Relaxed structures from a DFT study of these cases:
- MoOF4 adsorbed on a full inhibitor layer of acetic acid (bound by AcOH + NH2* → C2H3O2* + NH3; 4.3 per nm²) on amorphous Si3N4 with 4.3 NH2 and 4.3 NH per nm²
- the reaction MoOF4 → MoOF3* + F* at a full inhibitor layer of acetic acid (bound by AcOH + NH2* → C2H3O2* + NH3; 4.3 per nm²) on amorphous Si3N4 with 4.3 NH2 and 4.3 NH per nm²
- the reaction N-H* + MoOF4 → N-MoOF3* + HF at a full inhibitor layer of acetic acid (bound by AcOH + NH2* → C2H3O2* + NH3; 4.3 per nm²) on amorphous Si3N4 with 4.3 NH2 and 4.3 NH per nm²
- the reaction [C2H3O2]* + MoOF4 → F* + [C2H3O2]MoOF3 at a full inhibitor layer of acetic acid (bound by AcOH + NH2* → C2H3O2* + NH3; 4.3 per nm²) on amorphous Si3N4 with 4.3 NH2 and 4.3 NH per nm²
- MoOF4 adsorbed on a full inhibitor layer of acetic acid (bound by AcOH + NH2* → C2H3O2* + NH3; 4.3 per nm²), less one molecule per cell, on amorphous Si3N4 with 4.3 NH2 and 4.3 NH per nm²
- the reaction MoOF4 → MoOF3* + F* at a full inhibitor layer of acetic acid (bound by AcOH + NH2* → C2H3O2* + NH3; 4.3 per nm²), less one molecule per cell, on amorphous Si3N4 with 4.3 NH2 and 4.3 NH per nm²
- the reaction N-H* + MoOF4 → N-MoOF3* + HF at a full inhibitor layer of acetic acid (bound by AcOH + NH2* → C2H3O2* + NH3; 4.3 per nm²), less one molecule per cell, on amorphous Si3N4 with 4.3 NH2 and 4.3 NH per nm²
- the reaction [C2H3O2]* + MoOF4 → F* + [C2H3O2]MoOF3 at a full inhibitor layer of acetic acid (bound by AcOH + NH2* → C2H3O2* + NH3; 4.3 per nm²), less one molecule per cell, on amorphous Si3N4 with 4.3 NH2 and 4.3 NH per nm²

They can include metastable forms and reference structures, such as a clean host or a free molecule. Learned potentials proposed many of the starting structures, and made any amorphous part.

A slab (C8H32N42O8Si31), relaxed in r2SCAN+rVV10 with the first 39 atoms held:
121
Lattice="10.7284 0 0 0.5929 10.8538 0 0 0 25" pbc="T T F"
H 2.188 4.547 6
H 5.754 2.33 6.18
H 10.494 4.261 6.169
H 3.997 7.335 6.398
H 6.981 8.052 6.418
H 3.483 2.948 6.589
H 6.258 10.457 6.727
H 5.228 4.859 6.786
Si 1.007 4.577 6.898
H 1.956 8.568 7.009
H 10.335 1.802 7.179
N 3.734 6.919 7.282
Si 5.192 1.868 7.478
N 3.711 2.662 7.536
N 8.811 6.255 7.483
H 2.967 10.382 7.474
N 5.474 0.144 7.553
H 8.732 0.884 7.606
H 11.187 8.916 7.608
N 0.959 6.191 7.706
Si 7.428 7.49 7.714
N 8.138 0.096 7.828
Si 4.791 5.75 7.882
Si 2.231 7.385 7.867
N 10.335 8.554 8.019
N 1.193 3.546 8.275
Si 10.277 6.88 8.401
N 3.258 10.443 8.433
Si 10.619 2.415 8.501
N 6.178 6.616 8.522
Si 6.697 0.455 8.707
N 6.376 2.136 8.839
Si 2.889 3.427 8.774
Si 9.291 9.658 8.783
Si 8.696 4.95 8.914
N 7.897 8.588 8.904
N 9.094 3.269 8.985
N 3.942 4.813 9.137
N 2.371 7.853 9.543
Si 2.263 0.797 9.617
N 0.541 1.143 9.568
Si 3.484 9.262 9.635
Si 7.494 3.032 9.834
N 9.794 5.964 9.788
N 7.271 4.74 9.883
N 3.083 2.266 9.997
N 4.981 8.638 10.031
Si 6.641 8.914 10.038
Si 6.418 6.193 10.211
N 7.105 10.527 10.341
N 9.646 10.523 10.316
Si 3.928 5.091 10.83
N 3.418 10.561 10.81
Si 10.524 0.272 10.905
Si 1.961 7.07 11.104
N 7.058 7.573 11.074
N 5.008 6.291 11.237
N 2.294 5.339 11.271
Si 10.033 5.747 11.446
N 7.766 2.469 11.454
Si 8.426 10.335 11.511
Si 3.664 2.454 11.619
N 4.654 3.798 11.638
Si 4.69 7.939 11.638
N 0.958 9.685 11.619
N 11.104 7.058 11.744
N 10.511 4.113 11.818
N 3.027 7.994 12.148
N 4.746 1.26 12.192
N 10.49 1.358 12.286
Si 9.424 2.761 12.327
Si 1.435 4.231 12.32
Si 4.378 10.705 12.26
Si 10.633 8.573 12.428
N 8.95 8.86 12.372
Si 6.452 1.742 12.499
N 8.716 6.002 12.516
Si 7.938 7.494 12.498
N 2.214 2.702 12.562
H 4.897 4.107 12.577
N 5.276 9.274 12.606
Si 2.132 9.362 12.85
N 7.388 0.384 12.889
Si 1.292 1.387 13.212
N 2.941 10.829 13.317
H 8.833 5.585 13.434
H 5.566 9.149 13.567
H 7.827 10.704 13.732
O 6.234 2.786 13.808
O 1.342 4.936 13.867
O 7.005 7.564 13.9
N 0.855 8.792 13.876
N 9.08 3.057 13.976
O 3.544 5.298 14.132
H 8.334 3.697 14.208
H 8.994 2.22 14.536
C 2.407 5.348 14.556
H 0.949 8.097 14.602
O 0.749 1.704 14.753
C 5.845 2.273 15.005
C 6.998 6.781 14.998
O 5.741 1.083 15.191
O 7.829 5.93 15.221
H 4.937 6.699 15.375
H 4.844 4.018 15.642
O 2.57 2.61 15.72
C 1.398 2.323 15.754
C 2.062 5.871 15.92
C 5.83 7.085 15.878
C 5.613 3.341 16.019
H 5.712 8.162 16.004
H 6.526 3.927 16.149
H 0.989 5.984 16.055
H 2.575 6.819 16.09
H 10.465 3.367 16.523
H 2.443 5.153 16.649
H 5.945 6.594 16.84
C 0.465 2.636 16.883
H 5.294 2.896 16.956
H 10.637 1.743 17.169
H 1.013 3.033 17.733

A slab (C8F4H32MoN42O9Si31), relaxed in r2SCAN+rVV10 with the first 39 atoms held:
127
Lattice="10.7284 0 0 0.5929 10.8538 0 0 0 25" pbc="T T F"
H 2.188 4.547 6
H 5.754 2.33 6.18
H 10.494 4.261 6.169
H 3.997 7.335 6.398
H 6.981 8.052 6.418
H 3.483 2.948 6.589
H 6.258 10.457 6.727
H 5.228 4.859 6.786
Si 1.007 4.577 6.898
H 1.956 8.568 7.009
H 10.335 1.802 7.179
N 3.734 6.919 7.282
Si 5.192 1.868 7.478
N 3.711 2.662 7.536
N 8.811 6.255 7.483
H 2.967 10.382 7.474
N 5.474 0.144 7.553
H 8.732 0.884 7.606
H 11.187 8.916 7.608
N 0.959 6.191 7.706
Si 7.428 7.49 7.714
N 8.138 0.096 7.828
Si 4.791 5.75 7.882
Si 2.231 7.385 7.867
N 10.335 8.554 8.019
N 1.193 3.546 8.275
Si 10.277 6.88 8.401
N 3.258 10.443 8.433
Si 10.619 2.415 8.501
N 6.178 6.616 8.522
Si 6.697 0.455 8.707
N 6.376 2.136 8.839
Si 2.889 3.427 8.774
Si 9.291 9.658 8.783
Si 8.696 4.95 8.914
N 7.897 8.588 8.904
N 9.094 3.269 8.985
N 3.942 4.813 9.137
N 2.371 7.853 9.543
Si 2.269 0.796 9.618
N 0.549 1.149 9.565
Si 3.488 9.261 9.635
Si 7.489 3.033 9.84
N 9.792 5.974 9.792
N 7.271 4.743 9.883
N 3.093 2.262 9.99
N 4.982 8.639 10.033
Si 6.643 8.913 10.043
Si 6.419 6.197 10.218
N 7.105 10.529 10.337
N 9.647 10.537 10.307
Si 3.931 5.081 10.832
N 3.42 10.556 10.815
Si 10.52 0.29 10.891
Si 1.973 7.048 11.09
N 7.038 7.581 11.098
N 5.002 6.287 11.236
N 2.291 5.321 11.266
N 7.75 2.477 11.467
Si 10.021 5.736 11.453
Si 8.424 10.339 11.502
Si 3.673 2.443 11.613
N 4.655 3.792 11.64
Si 4.706 7.937 11.643
N 0.97 9.683 11.577
N 0.391 7.048 11.747
N 10.501 4.092 11.782
N 3.024 7.98 12.129
N 4.748 1.25 12.182
N 10.478 1.352 12.283
Si 9.393 2.752 12.333
Si 1.417 4.199 12.289
Si 10.625 8.575 12.333
N 8.967 8.853 12.314
Si 4.39 10.697 12.269
Si 6.45 1.722 12.526
N 2.21 2.682 12.536
N 8.713 6.009 12.514
Si 7.932 7.5 12.529
H 4.944 4.09 12.569
N 5.269 9.264 12.626
Si 2.166 9.359 12.788
N 7.386 0.361 12.884
Si 1.281 1.384 13.202
N 2.921 10.82 13.31
H 8.722 5.469 13.375
H 5.437 9.097 13.614
O 6.2 2.749 13.834
H 7.921 10.711 13.758
N 9.003 3.093 13.946
O 1.288 4.831 13.872
N 0.861 8.767 13.85
O 7.145 7.688 13.977
O 3.427 5.399 14.112
H 8.116 3.501 14.201
C 2.293 5.288 14.582
H 4.072 6.659 14.613
O 0.714 1.727 14.73
H 9.381 2.498 14.667
F 4.355 7.543 14.905
C 5.779 2.192 15.013
O 7.254 5.682 14.992
O 5.653 0.998 15.133
C 7.159 6.881 15.077
F 9.933 7.267 15.289
O 9.547 9.919 15.51
Mo 10.869 8.889 15.576
O 2.641 2.423 15.653
H 4.894 3.992 15.691
C 1.474 2.149 15.769
C 1.964 5.645 15.99
C 5.556 3.214 16.071
F 1.531 10.027 16.085
H 0.892 5.697 16.156
H 6.504 3.703 16.304
H 2.451 6.582 16.262
C 7.023 7.655 16.343
H 7.648 8.546 16.313
H 5.987 7.984 16.431
H 2.397 4.867 16.624
H 5.129 2.74 16.948
H 10.597 2.993 16.869
C 0.667 2.263 17.022
H 0.199 1.303 17.239
H 7.282 7.024 17.189
F 0.452 8.158 17.279
H 1.299 2.572 17.849

A slab (C8F3H31MoN42O9Si31), relaxed in r2SCAN+rVV10 with the first 39 atoms held:
125
Lattice="10.7284 0 0 0.5929 10.8538 0 0 0 25" pbc="T T F"
H 2.188 4.547 6
H 5.754 2.33 6.18
H 10.494 4.261 6.169
H 3.997 7.335 6.398
H 6.981 8.052 6.418
H 3.483 2.948 6.589
H 6.258 10.457 6.727
H 5.228 4.859 6.786
Si 1.007 4.577 6.898
H 1.956 8.568 7.009
H 10.335 1.802 7.179
N 3.734 6.919 7.282
Si 5.192 1.868 7.478
N 3.711 2.662 7.536
N 8.811 6.255 7.483
H 2.967 10.382 7.474
N 5.474 0.144 7.553
H 8.732 0.884 7.606
H 11.187 8.916 7.608
N 0.959 6.191 7.706
Si 7.428 7.49 7.714
N 8.138 0.096 7.828
Si 4.791 5.75 7.882
Si 2.231 7.385 7.867
N 10.335 8.554 8.019
N 1.193 3.546 8.275
Si 10.277 6.88 8.401
N 3.258 10.443 8.433
Si 10.619 2.415 8.501
N 6.178 6.616 8.522
Si 6.697 0.455 8.707
N 6.376 2.136 8.839
Si 2.889 3.427 8.774
Si 9.291 9.658 8.783
Si 8.696 4.95 8.914
N 7.897 8.588 8.904
N 9.094 3.269 8.985
N 3.942 4.813 9.137
N 2.371 7.853 9.543
Si 2.266 0.796 9.619
N 0.544 1.146 9.564
Si 3.487 9.26 9.632
Si 7.49 3.033 9.841
N 9.795 5.969 9.793
N 7.271 4.742 9.881
N 3.087 2.262 9.994
N 4.979 8.635 10.026
Si 6.639 8.914 10.037
Si 6.418 6.194 10.213
N 7.101 10.528 10.337
N 9.642 10.526 10.313
Si 3.929 5.082 10.832
N 3.417 10.554 10.815
Si 10.514 0.29 10.893
Si 1.972 7.051 11.093
N 7.044 7.58 11.084
N 5.005 6.287 11.235
N 2.291 5.329 11.263
N 7.755 2.477 11.464
Si 10.029 5.735 11.454
Si 8.415 10.34 11.506
Si 3.666 2.449 11.618
N 4.654 3.794 11.644
Si 4.704 7.935 11.638
N 0.962 9.683 11.577
N 0.386 7.057 11.744
N 10.512 4.105 11.82
N 3.025 7.985 12.139
N 4.745 1.256 12.186
N 10.478 1.352 12.283
Si 9.408 2.759 12.343
Si 1.435 4.225 12.33
Si 10.617 8.577 12.342
N 8.951 8.856 12.348
Si 4.384 10.707 12.268
Si 6.45 1.737 12.524
N 8.713 6.001 12.509
Si 7.932 7.487 12.511
N 2.21 2.689 12.551
H 4.892 4.104 12.585
N 5.26 9.271 12.614
Si 2.156 9.367 12.787
N 7.377 0.367 12.884
Si 1.279 1.39 13.21
N 2.919 10.822 13.309
H 8.773 5.539 13.412
H 5.644 9.171 13.544
O 6.212 2.749 13.844
H 7.93 10.732 13.768
O 1.369 4.913 13.871
O 7.025 7.603 13.908
N 0.854 8.773 13.855
N 9.047 3.056 13.976
O 3.574 5.287 14.104
H 8.251 3.627 14.224
H 9.138 2.273 14.606
C 2.45 5.296 14.565
O 0.713 1.694 14.739
C 6.812 6.715 14.917
C 5.777 2.185 15.01
O 7.349 5.64 14.978
O 5.64 0.989 15.121
F 9.857 7.299 15.238
H 4.873 7.387 15.4
O 9.554 9.96 15.516
Mo 10.833 8.878 15.574
O 2.606 2.446 15.691
H 4.89 3.978 15.691
C 1.437 2.164 15.78
C 5.833 7.258 15.905
C 2.128 5.719 15.964
C 5.548 3.197 16.076
H 1.059 5.82 16.126
F 1.542 9.944 16.115
H 2.644 6.65 16.201
H 6.497 3.677 16.321
H 6.16 8.238 16.256
H 2.524 4.952 16.634
H 5.717 6.569 16.737
H 10.575 3.104 16.802
H 5.111 2.718 16.945
C 0.588 2.325 16.999
H 10.776 1.399 17.198
F 11.091 8.116 17.272
H 1.2 2.601 17.852

A slab (C8H32N42O8Si31), relaxed in r2SCAN+rVV10 with the first 39 atoms held:
121
Lattice="10.7284 0 0 0.5929 10.8538 0 0 0 25" pbc="T T F"
H 2.188 4.547 6
H 5.754 2.33 6.18
H 10.494 4.261 6.169
H 3.997 7.335 6.398
H 6.981 8.052 6.418
H 3.483 2.948 6.589
H 6.258 10.457 6.727
H 5.228 4.859 6.786
Si 1.007 4.577 6.898
H 1.956 8.568 7.009
H 10.335 1.802 7.179
N 3.734 6.919 7.282
Si 5.192 1.868 7.478
N 3.711 2.662 7.536
N 8.811 6.255 7.483
H 2.967 10.382 7.474
N 5.474 0.144 7.553
H 8.732 0.884 7.606
H 11.187 8.916 7.608
N 0.959 6.191 7.706
Si 7.428 7.49 7.714
N 8.138 0.096 7.828
Si 4.791 5.75 7.882
Si 2.231 7.385 7.867
N 10.335 8.554 8.019
N 1.193 3.546 8.275
Si 10.277 6.88 8.401
N 3.258 10.443 8.433
Si 10.619 2.415 8.501
N 6.178 6.616 8.522
Si 6.697 0.455 8.707
N 6.376 2.136 8.839
Si 2.889 3.427 8.774
Si 9.291 9.658 8.783
Si 8.696 4.95 8.914
N 7.897 8.588 8.904
N 9.094 3.269 8.985
N 3.942 4.813 9.137
N 2.371 7.853 9.543
Si 2.26 0.796 9.614
N 0.539 1.14 9.563
Si 3.48 9.262 9.637
Si 7.494 3.032 9.833
N 9.801 5.959 9.785
N 7.271 4.74 9.885
N 3.085 2.263 9.992
N 4.977 8.644 10.03
Si 6.638 8.918 10.037
Si 6.421 6.199 10.214
N 7.107 10.53 10.344
N 9.646 10.513 10.317
Si 3.931 5.092 10.829
N 3.407 10.562 10.812
Si 10.522 0.265 10.902
Si 1.959 7.074 11.106
N 7.043 7.587 11.082
N 5.008 6.292 11.235
N 2.3 5.344 11.275
Si 10.027 5.751 11.449
N 7.765 2.457 11.453
Si 8.428 10.323 11.514
Si 3.666 2.452 11.611
N 4.656 3.796 11.634
Si 4.697 7.941 11.639
N 0.951 9.683 11.63
N 11.102 7.057 11.746
N 10.519 4.11 11.807
N 3.028 7.997 12.148
N 4.74 1.256 12.189
N 10.481 1.365 12.268
Si 9.414 2.776 12.297
Si 1.439 4.227 12.303
Si 4.365 10.706 12.262
Si 10.63 8.565 12.442
N 8.947 8.848 12.38
Si 6.442 1.725 12.487
N 2.213 2.698 12.545
N 8.71 6.004 12.502
Si 7.927 7.484 12.509
H 4.911 4.102 12.57
N 5.266 9.282 12.61
N 7.395 0.383 12.892
Si 2.128 9.359 12.857
Si 1.278 1.392 13.193
H 8.605 5.328 13.257
N 2.927 10.836 13.321
H 5.557 9.15 13.568
H 7.838 10.703 13.736
O 6.248 2.773 13.792
N 9.01 3.298 13.879
O 1.315 4.892 13.871
O 6.938 7.528 13.866
N 0.856 8.785 13.886
O 3.509 5.277 14.162
H 9.81 3.624 14.406
H 8.436 2.711 14.464
C 2.371 5.302 14.581
H 0.945 8.091 14.613
O 0.736 1.749 14.736
C 5.866 2.291 15.003
C 7.13 6.963 15.083
O 5.745 1.109 15.22
O 8.163 6.442 15.417
H 5.077 6.561 15.411
H 4.878 4.047 15.626
O 2.653 2.459 15.686
C 1.488 2.162 15.774
C 5.896 7.077 15.922
C 5.67 3.391 15.991
C 2.004 5.78 15.955
H 5.614 8.128 16.02
H 6.585 3.987 16.053
H 0.937 5.97 16.052
H 2.581 6.671 16.199
H 2.293 4.996 16.661
H 10.599 2.959 16.906
H 6.067 6.644 16.903
C 0.676 2.232 17.033
H 5.402 2.98 16.959
H 0.203 1.267 17.218
H 1.304 2.515 17.872

A slab (C8F4H32MoN42O9Si31), relaxed in r2SCAN+rVV10 with the first 39 atoms held:
127
Lattice="10.7284 0 0 0.5929 10.8538 0 0 0 25" pbc="T T F"
H 2.188 4.547 6
H 5.754 2.33 6.18
H 10.494 4.261 6.169
H 3.997 7.335 6.398
H 6.981 8.052 6.418
H 3.483 2.948 6.589
H 6.258 10.457 6.727
H 5.228 4.859 6.786
Si 1.007 4.577 6.898
H 1.956 8.568 7.009
H 10.335 1.802 7.179
N 3.734 6.919 7.282
Si 5.192 1.868 7.478
N 3.711 2.662 7.536
N 8.811 6.255 7.483
H 2.967 10.382 7.474
N 5.474 0.144 7.553
H 8.732 0.884 7.606
H 11.187 8.916 7.608
N 0.959 6.191 7.706
Si 7.428 7.49 7.714
N 8.138 0.096 7.828
Si 4.791 5.75 7.882
Si 2.231 7.385 7.867
N 10.335 8.554 8.019
N 1.193 3.546 8.275
Si 10.277 6.88 8.401
N 3.258 10.443 8.433
Si 10.619 2.415 8.501
N 6.178 6.616 8.522
Si 6.697 0.455 8.707
N 6.376 2.136 8.839
Si 2.889 3.427 8.774
Si 9.291 9.658 8.783
Si 8.696 4.95 8.914
N 7.897 8.588 8.904
N 9.094 3.269 8.985
N 3.942 4.813 9.137
N 2.371 7.853 9.543
Si 2.217 0.794 9.617
N 0.505 1.111 9.606
Si 3.468 9.264 9.629
Si 7.492 3.036 9.838
N 9.801 5.966 9.788
N 7.268 4.743 9.879
N 3.057 2.26 9.988
N 4.977 8.684 10.012
Si 6.638 8.925 10.021
Si 6.408 6.193 10.202
N 7.148 10.53 10.326
N 9.728 10.391 10.379
Si 3.919 5.115 10.826
N 3.312 10.536 10.824
Si 10.541 0.225 11.049
Si 1.959 7.1 11.105
N 7.012 7.585 11.058
N 4.994 6.315 11.215
N 2.296 5.382 11.271
N 7.769 2.482 11.464
Si 10.024 5.751 11.453
Si 8.424 10.292 11.522
Si 3.67 2.491 11.588
N 4.665 3.831 11.625
Si 4.715 7.965 11.619
N 11.1 7.082 11.74
N 10.54 4.132 11.819
N 4.772 1.279 12.054
N 3.034 8.031 12.104
N 0.841 9.691 12.169
Si 4.389 10.76 12.218
N 10.514 1.426 12.3
Si 9.415 2.809 12.323
Si 1.454 4.284 12.338
N 8.836 8.828 12.395
Si 6.45 1.718 12.474
N 8.7 6.009 12.501
Si 7.84 7.448 12.512
N 2.253 2.77 12.564
H 4.889 4.134 12.572
Si 10.477 8.438 12.565
N 5.238 9.317 12.595
N 7.374 0.363 12.867
Si 2.324 9.39 12.974
Si 1.313 1.47 13.216
H 8.564 5.31 13.236
N 2.411 0.108 13.287
H 5.653 9.247 13.515
H 7.909 10.755 13.765
O 6.199 2.646 13.855
N 8.962 3.3 13.88
O 1.335 5.011 13.868
O 6.877 7.556 13.859
O 3.551 5.178 14.183
H 8.046 3.147 14.27
N 10.515 7.975 14.276
F 2.219 8.79 14.462
H 9.683 3.35 14.585
C 2.423 5.306 14.607
H 0.504 7.308 14.552
O 6.802 5.459 14.673
O 0.855 1.838 14.752
C 6.463 6.606 14.754
O 5.216 0.924 14.929
C 5.576 2.077 14.935
F 10.249 10.54 15.009
H 4.625 7.505 15.274
H 4.828 3.882 15.726
Mo 9.663 8.886 15.69
F 8.027 9.825 15.723
C 5.552 7.205 15.77
C 1.669 1.91 15.852
H 2.201 6.946 15.932
C 2.088 5.859 15.958
H 2.887 10.762 15.983
C 5.422 3.032 16.065
O 2.203 2.944 16.153
F 8.571 7.434 16.177
H 6.014 8.096 16.195
H 6.397 3.43 16.346
H 1.075 5.6 16.258
H 5.326 6.476 16.543
C 1.76 0.63 16.607
H 2.795 5.468 16.684
H 0.763 0.224 16.778
H 4.939 2.535 16.9
O 10.635 8.811 17.041
H 2.291 0.78 17.542

A slab (C8H32N42O8Si31), relaxed in r2SCAN+rVV10 with the first 39 atoms held:
121
Lattice="10.7284 0 0 0.5929 10.8538 0 0 0 25" pbc="T T F"
H 2.188 4.547 6
H 5.754 2.33 6.18
H 10.494 4.261 6.169
H 3.997 7.335 6.398
H 6.981 8.052 6.418
H 3.483 2.948 6.589
H 6.258 10.457 6.727
H 5.228 4.859 6.786
Si 1.007 4.577 6.898
H 1.956 8.568 7.009
H 10.335 1.802 7.179
N 3.734 6.919 7.282
Si 5.192 1.868 7.478
N 3.711 2.662 7.536
N 8.811 6.255 7.483
H 2.967 10.382 7.474
N 5.474 0.144 7.553
H 8.732 0.884 7.606
H 11.187 8.916 7.608
N 0.959 6.191 7.706
Si 7.428 7.49 7.714
N 8.138 0.096 7.828
Si 4.791 5.75 7.882
Si 2.231 7.385 7.867
N 10.335 8.554 8.019
N 1.193 3.546 8.275
Si 10.277 6.88 8.401
N 3.258 10.443 8.433
Si 10.619 2.415 8.501
N 6.178 6.616 8.522
Si 6.697 0.455 8.707
N 6.376 2.136 8.839
Si 2.889 3.427 8.774
Si 9.291 9.658 8.783
Si 8.696 4.95 8.914
N 7.897 8.588 8.904
N 9.094 3.269 8.985
N 3.942 4.813 9.137
N 2.371 7.853 9.543
Si 2.259 0.797 9.615
N 0.539 1.142 9.566
Si 3.479 9.263 9.637
Si 7.492 3.034 9.835
N 9.803 5.959 9.783
N 7.27 4.74 9.883
N 3.08 2.266 9.996
N 4.976 8.644 10.032
Si 6.635 8.916 10.035
Si 6.42 6.199 10.214
N 7.105 10.528 10.341
N 9.645 10.522 10.313
Si 3.932 5.091 10.829
N 3.407 10.562 10.81
Si 10.523 0.269 10.905
Si 1.96 7.075 11.106
N 7.042 7.586 11.079
N 5.008 6.292 11.235
N 2.303 5.345 11.277
Si 10.033 5.749 11.446
N 7.757 2.467 11.464
Si 8.429 10.317 11.505
Si 3.66 2.454 11.615
N 4.654 3.798 11.644
Si 4.695 7.941 11.641
N 0.952 9.68 11.619
N 11.104 7.057 11.746
N 10.527 4.105 11.797
N 3.027 7.997 12.149
N 4.738 1.255 12.18
N 10.479 1.367 12.277
Si 9.416 2.782 12.297
Si 1.441 4.234 12.311
Si 4.364 10.704 12.262
Si 10.63 8.566 12.44
N 8.949 8.845 12.367
Si 6.44 1.713 12.484
N 8.708 5.997 12.489
Si 7.932 7.482 12.5
N 2.219 2.706 12.566
H 4.887 4.113 12.584
N 5.267 9.28 12.615
N 7.397 0.372 12.885
Si 2.128 9.363 12.851
Si 1.281 1.401 13.217
H 8.61 5.302 13.229
N 2.926 10.836 13.314
H 5.509 9.143 13.587
H 7.801 10.674 13.71
O 6.236 2.704 13.845
N 8.997 3.325 13.869
O 1.293 4.927 13.857
O 6.94 7.496 13.862
N 0.852 8.809 13.88
O 3.487 5.213 14.241
H 8.256 2.877 14.382
H 9.791 3.516 14.469
C 2.332 5.309 14.604
H 0.912 8.162 14.652
H 9.526 0.282 14.79
O 0.877 1.817 14.761
C 5.752 2.152 14.989
O 5.611 0.959 15.123
C 7.419 7.314 15.114
O 8.6 7.235 15.354
H 4.796 3.944 15.607
C 9.845 0.544 15.799
C 0.546 0.992 15.814
H 5.537 6.556 15.767
C 1.921 5.84 15.946
C 5.455 3.182 16.029
H 0.872 6.129 15.963
H 9.226 1.38 16.138
C 6.31 7.243 16.118
H 2.564 6.673 16.228
H 5.849 8.231 16.206
H 6.384 3.684 16.314
H 10.305 10.561 16.479
O 1.343 0.752 16.672
H 2.068 5.043 16.681
H 5.004 2.709 16.896
H 6.697 6.941 17.087

A slab (C8F4H32MoN42O9Si31), relaxed in r2SCAN+rVV10 with the first 39 atoms held:
127
Lattice="10.7284 0 0 0.5929 10.8538 0 0 0 25" pbc="T T F"
H 2.188 4.547 6
H 5.754 2.33 6.18
H 10.494 4.261 6.169
H 3.997 7.335 6.398
H 6.981 8.052 6.418
H 3.483 2.948 6.589
H 6.258 10.457 6.727
H 5.228 4.859 6.786
Si 1.007 4.577 6.898
H 1.956 8.568 7.009
H 10.335 1.802 7.179
N 3.734 6.919 7.282
Si 5.192 1.868 7.478
N 3.711 2.662 7.536
N 8.811 6.255 7.483
H 2.967 10.382 7.474
N 5.474 0.144 7.553
H 8.732 0.884 7.606
H 11.187 8.916 7.608
N 0.959 6.191 7.706
Si 7.428 7.49 7.714
N 8.138 0.096 7.828
Si 4.791 5.75 7.882
Si 2.231 7.385 7.867
N 10.335 8.554 8.019
N 1.193 3.546 8.275
Si 10.277 6.88 8.401
N 3.258 10.443 8.433
Si 10.619 2.415 8.501
N 6.178 6.616 8.522
Si 6.697 0.455 8.707
N 6.376 2.136 8.839
Si 2.889 3.427 8.774
Si 9.291 9.658 8.783
Si 8.696 4.95 8.914
N 7.897 8.588 8.904
N 9.094 3.269 8.985
N 3.942 4.813 9.137
N 2.371 7.853 9.543
Si 2.259 0.797 9.614
N 0.539 1.139 9.563
Si 3.478 9.263 9.64
Si 7.495 3.033 9.833
N 9.801 5.958 9.783
N 7.27 4.74 9.884
N 3.086 2.263 9.991
N 4.977 8.651 10.04
Si 6.638 8.917 10.037
Si 6.42 6.198 10.214
N 7.107 10.529 10.345
N 9.647 10.512 10.316
Si 3.932 5.092 10.829
N 3.404 10.565 10.814
Si 10.524 0.262 10.902
Si 1.959 7.072 11.107
N 7.044 7.585 11.079
N 5.006 6.294 11.233
N 2.302 5.344 11.277
Si 10.028 5.746 11.446
N 7.768 2.459 11.456
Si 8.429 10.322 11.513
Si 3.668 2.453 11.609
N 4.661 3.795 11.631
Si 4.692 7.942 11.645
N 0.949 9.685 11.644
N 11.099 7.056 11.74
N 10.523 4.108 11.805
N 3.024 7.995 12.149
N 4.739 1.254 12.193
N 10.48 1.364 12.265
Si 9.419 2.777 12.298
Si 1.442 4.234 12.315
Si 4.358 10.704 12.267
Si 10.626 8.56 12.441
N 8.945 8.849 12.379
Si 6.444 1.725 12.482
N 8.704 5.996 12.492
Si 7.927 7.482 12.505
N 2.224 2.703 12.552
H 4.908 4.104 12.569
N 5.259 9.278 12.63
N 7.399 0.385 12.894
Si 2.127 9.35 12.871
Si 1.277 1.401 13.188
H 8.604 5.315 13.243
N 2.916 10.841 13.325
H 5.425 9.119 13.616
H 7.791 10.684 13.715
O 6.256 2.776 13.79
N 9.031 3.28 13.895
O 1.302 4.89 13.873
O 6.93 7.488 13.864
N 0.854 8.753 13.888
O 3.504 5.128 14.241
H 9.85 3.542 14.432
H 8.435 2.694 14.459
H 0.972 8.003 14.555
F 0.831 1.836 14.657
C 2.362 5.157 14.653
C 5.896 2.295 15.003
C 7.421 7.325 15.112
O 5.767 1.111 15.22
H 9.561 0.121 15.337
O 8.605 7.237 15.335
H 5.003 4.113 15.631
F 3.245 8.584 15.579
H 5.453 6.796 15.779
H 9.38 9.455 15.911
C 5.729 3.388 16.006
H 6.679 3.917 16.115
C 1.968 5.448 16.064
H 1.135 6.151 16.103
C 6.337 7.32 16.142
C 10.043 10.278 16.166
H 6.05 8.361 16.327
H 1.616 4.516 16.515
O 1.682 10.557 16.511
H 2.814 5.829 16.628
C 0.635 9.738 16.552
H 5.416 2.977 16.961
O 0.858 8.599 16.985
H 9.635 10.821 17.025
H 6.701 6.895 17.073
O 4.384 10.398 17.222
Mo 3.073 9.381 17.263
F 3.642 7.758 17.95
F 2.407 9.764 18.944
